Relaxed surfaces of HgGeAlGaAs4 (P222)

Miller indices refer to the conventional cell with roughly a = 5.8 Å, b = 5.8 Å, c = 5.7 Å. A slab's termination, or an adsorbate's site, needn't be the most stable one. Unless it was free, the lattice is the bulk crystal's, which may come from another functional.

A (110) slab (3 Al, 12 As, 3 Ga, 3 Ge and 3 Hg atoms), relaxed in r2SCAN with the first 8 atoms held:
24
Lattice="5.7147 0 0 0 8.2133 0 0 0 24.4693" pbc="T T F"
Al 2.857 2.009 11.239
As 1.474 4.062 11.177
Ga 2.857 6.116 11.239
As 1.474 8.17 11.301
As 4.241 1.939 13.291
Hg 0 4.054 13.292
As 4.241 6.169 13.293
Ge 0 8.161 13.292
As 1.597 8.201 6.626
As 1.153 4.083 7.057
Ga 2.484 2.035 7.585
Al 2.453 6.145 7.607
Hg 0.276 8.156 8.915
As 4.302 2 9.223
Ge 5.655 4.064 9.197
As 4.291 6.12 9.217
As 1.44 8.145 15.323
Ga 2.896 1.925 15.375
As 1.59 4.042 15.366
Al 2.905 6.15 15.385
Ge 5.368 4.043 16.745
Hg 5.208 8.162 17.073
As 4.086 2.198 17.545
As 4.105 5.894 17.542

A (100) slab (6 Al, 24 As, 6 Ga, 6 Ge and 6 Hg atoms), relaxed in r2SCAN with the first 28 atoms held:
48
Lattice="8.1566 0 0 0.149 8.1553 0 0 0 31.5257" pbc="T T F"
As 6.055 0.002 11.372
As 2.051 4.079 11.372
As 6.254 4.076 11.372
As 2.251 8.154 11.372
Hg 0 0 12.865
Ga 4.078 0 12.865
Ga 0.075 4.078 12.865
Hg 4.153 4.078 12.865
As 4.116 1.976 14.358
As 8.193 2.101 14.358
As 0.112 6.054 14.358
As 4.189 6.179 14.358
Ge 2.076 2.039 15.763
Al 6.155 2.039 15.763
Al 2.151 6.116 15.763
Ge 6.229 6.116 15.763
As 6.055 0.002 17.167
As 2.051 4.079 17.167
As 6.254 4.076 17.167
As 2.251 8.154 17.167
Hg 0 0 18.66
Ga 4.078 0 18.66
Ga 0.075 4.078 18.66
Hg 4.153 4.078 18.66
As 4.116 1.976 20.154
As 8.193 2.101 20.154
As 0.112 6.054 20.154
As 4.189 6.179 20.154
Hg 0 0 7.955
As 0.079 2.429 8.432
As 8.227 5.726 8.432
As 4.049 2.312 8.483
As 4.256 5.843 8.483
Ga 4.078 0 8.557
Al 6.206 2.085 9.911
Al 2.099 6.071 9.911
Ge 1.998 2.084 9.976
Ge 6.308 6.072 9.976
Ge 1.973 1.939 21.559
Al 6.249 1.967 21.604
Al 2.057 6.188 21.604
Ge 6.333 6.217 21.559
As 1.784 4.04 22.949
As 6.521 4.115 22.949
As 1.263 0.026 23.054
As 7.043 8.129 23.054
Hg 4.153 4.078 23.602
Ga 0.075 4.078 24.975

A (011) slab (3 Al, 12 As, 3 Ga, 3 Ge and 3 Hg atoms), relaxed in r2SCAN with the first 8 atoms held:
24
Lattice="5.7952 0 0 0 8.1566 0 0 0 24.3982" pbc="T T F"
Hg 0 0.149 11.149
As 4.302 2.251 11.148
Ga 0 4.227 11.149
As 4.302 6.204 11.151
As 1.493 4.265 13.126
Ge 2.898 2.225 13.188
Al 2.898 6.304 13.188
As 1.493 0.186 13.251
As 4.168 2.015 6.922
As 4.025 6.394 6.955
Hg 5.347 4.239 7.411
Ga 5.389 0.112 7.68
Al 2.968 2.189 9.029
As 1.563 0.127 9.079
As 1.482 4.194 9.146
Ge 2.902 6.212 9.095
Ga 5.778 0.2 15.244
As 4.327 2.216 15.224
As 4.369 6.306 15.194
Hg 0.246 4.236 15.434
Al 2.465 2.281 16.782
Ge 2.565 6.362 16.801
As 1.259 0.188 17.431
As 1.587 4.381 17.763

A (101) slab (3 Al, 12 As, 3 Ga, 3 Ge and 3 Hg atoms), relaxed in r2SCAN with the first 8 atoms held:
24
Lattice="5.82 0 0 0 8.1389 0 0 0 24.3767" pbc="T T F"
As 1.498 3.927 11.139
Ga 2.91 1.892 11.202
Ge 2.91 5.962 11.202
As 1.498 7.997 11.265
As 4.322 1.801 13.236
Hg 0 3.899 13.237
As 4.322 5.996 13.238
Al 0 7.968 13.237
As 1.579 8.075 6.665
As 1.28 3.914 6.963
Ge 2.571 1.925 7.603
Ga 2.517 5.986 7.589
Hg 0.209 7.988 8.985
Al 5.817 3.945 9.137
As 4.378 1.917 9.193
As 4.351 5.944 9.173
As 1.481 7.94 15.239
Ge 2.907 1.816 15.287
As 1.57 3.887 15.313
Ga 2.98 5.95 15.359
Al 5.398 3.87 16.689
Hg 5.383 7.985 16.994
As 4.037 2.001 17.417
As 4.174 5.772 17.463

A (021) slab (4 Al, 16 As, 4 Ga, 4 Ge and 4 Hg atoms), relaxed in r2SCAN with the first 14 atoms held:
32
Lattice="5.7952 0 0 0 12.8259 0 0 0 25.8093" pbc="T T F"
Al 2.898 5.187 10.96
Ga 0 11.6 10.96
As 4.302 0.648 11.59
As 1.493 7.1 11.667
Hg 0 2.641 12.256
Ge 2.898 9.054 12.256
As 1.493 11.008 12.846
As 4.302 4.634 12.923
Al 2.898 0.095 13.553
Ga 0 6.508 13.553
As 4.302 8.381 14.183
As 1.493 2.008 14.26
Ge 2.898 3.961 14.85
Hg 0 10.374 14.85
As 3.88 2.097 7.653
Hg 5.689 0.411 7.938
Ga 5.246 3.693 8.935
As 4.069 5.744 8.889
As 1.666 11.933 9.106
Ge 2.793 1.226 9.687
Hg 5.311 7.646 10.04
As 1.488 3.26 10.247
As 4.102 9.896 10.298
As 1.247 5.672 15.639
As 4.059 12.286 15.612
Al 2.486 7.741 15.667
Ga 5.697 1.602 16.202
Al 2.805 1.471 16.615
Ge 2.024 11.419 16.718
As 4.198 3.418 16.889
As 1.292 9.258 17.172
As 1.123 0.429 18.023

A (210) slab (4 Al, 16 As, 4 Ga, 4 Ge and 4 Hg atoms), relaxed in r2SCAN with the first 14 atoms held:
32
Lattice="5.7147 0 0 0 13.0029 0 0 0 25.8126" pbc="T T F"
Ga 2.857 5.188 10.961
Ge 0 11.689 10.961
As 4.241 0.576 11.589
As 1.474 7.117 11.668
Hg 0 2.583 12.258
Al 2.857 9.084 12.258
As 1.474 11.052 12.847
As 4.241 4.59 12.927
Ge 0 6.479 13.555
Ga 2.857 12.981 13.555
As 4.241 8.369 14.183
As 1.474 1.907 14.262
Al 2.857 3.874 14.852
Hg 0 10.376 14.852
As 3.924 2.211 7.651
Hg 5.619 0.405 7.944
As 4.039 5.763 8.851
Ge 5.234 3.732 8.972
As 1.6 11.991 9.08
Al 2.768 1.125 9.637
Hg 5.236 7.722 10.018
As 1.504 3.216 10.229
As 4.091 9.984 10.259
As 4.165 12.392 15.532
As 1.198 5.674 15.601
Ga 2.443 7.782 15.72
Ge 5.601 1.334 16.063
As 4.403 3.373 16.828
Al 2.227 11.599 16.842
As 1.361 9.422 17.102
Ga 2.79 1.705 17.231
As 1.027 0.397 18.073

A (120) slab (4 Al, 16 As, 4 Ga, 4 Ge and 4 Hg atoms), relaxed in r2SCAN with the first 14 atoms held:
32
Lattice="5.7147 0 0 0 12.9697 0 0 0 25.8426" pbc="T T F"
Ge 0 1.284 10.971
Al 2.857 7.768 10.971
As 4.241 12.365 11.602
As 1.474 5.841 11.68
Ga 2.857 3.873 12.271
Hg 0 10.358 12.271
As 1.474 1.905 12.863
As 4.241 8.351 12.94
Ge 0 6.463 13.571
Al 2.857 12.947 13.571
As 4.241 4.574 14.203
As 1.474 11.02 14.28
Hg 0 2.567 14.872
Ga 2.857 9.052 14.872
As 3.926 10.741 7.644
Hg 5.614 12.552 7.931
As 4.044 7.193 8.865
Ge 5.234 9.222 8.969
As 1.597 0.986 9.082
Ga 2.768 11.825 9.642
Hg 5.24 5.23 10.039
As 1.502 9.735 10.238
As 4.073 2.975 10.257
As 4.08 0.563 15.593
As 1.184 7.265 15.617
Al 2.429 5.175 15.702
Ge 5.565 11.571 16.129
Al 2.747 11.495 16.64
As 4.268 9.647 16.878
Ga 2.072 1.395 16.983
As 1.288 3.585 17.127
As 1.061 12.416 18.085

A (201) slab (4 Al, 16 As, 4 Ga, 4 Ge and 4 Hg atoms), relaxed in r2SCAN with the first 14 atoms held:
32
Lattice="5.82 0 0 0 12.8146 0 0 0 25.7697" pbc="T T F"
Al 0 1.238 10.947
Ga 2.91 7.645 10.947
As 4.322 12.183 11.573
As 1.498 5.736 11.653
Ge 2.91 3.787 12.239
Hg 0 10.194 12.239
As 1.498 1.837 12.825
As 4.322 8.204 12.904
Al 0 6.335 13.531
Ga 2.91 12.742 13.531
As 4.322 4.466 14.158
As 1.498 10.833 14.237
Hg 0 2.476 14.823
Ge 2.91 8.883 14.823
As 3.902 10.742 7.656
Hg 5.713 12.428 7.943
As 4.079 7.095 8.873
Al 5.264 9.15 8.945
As 1.676 0.92 9.098
Ge 2.8 11.615 9.679
Hg 5.354 5.202 10.002
As 1.496 9.573 10.225
As 4.133 2.954 10.299
As 4.127 0.528 15.577
Ga 2.518 5.114 15.645
As 1.258 7.166 15.613
Al 5.718 11.331 16.096
Ge 2.115 1.415 16.713
As 4.342 9.386 16.814
Ga 2.864 11.253 16.88
As 1.343 3.569 17.123
As 1.108 12.44 18.004
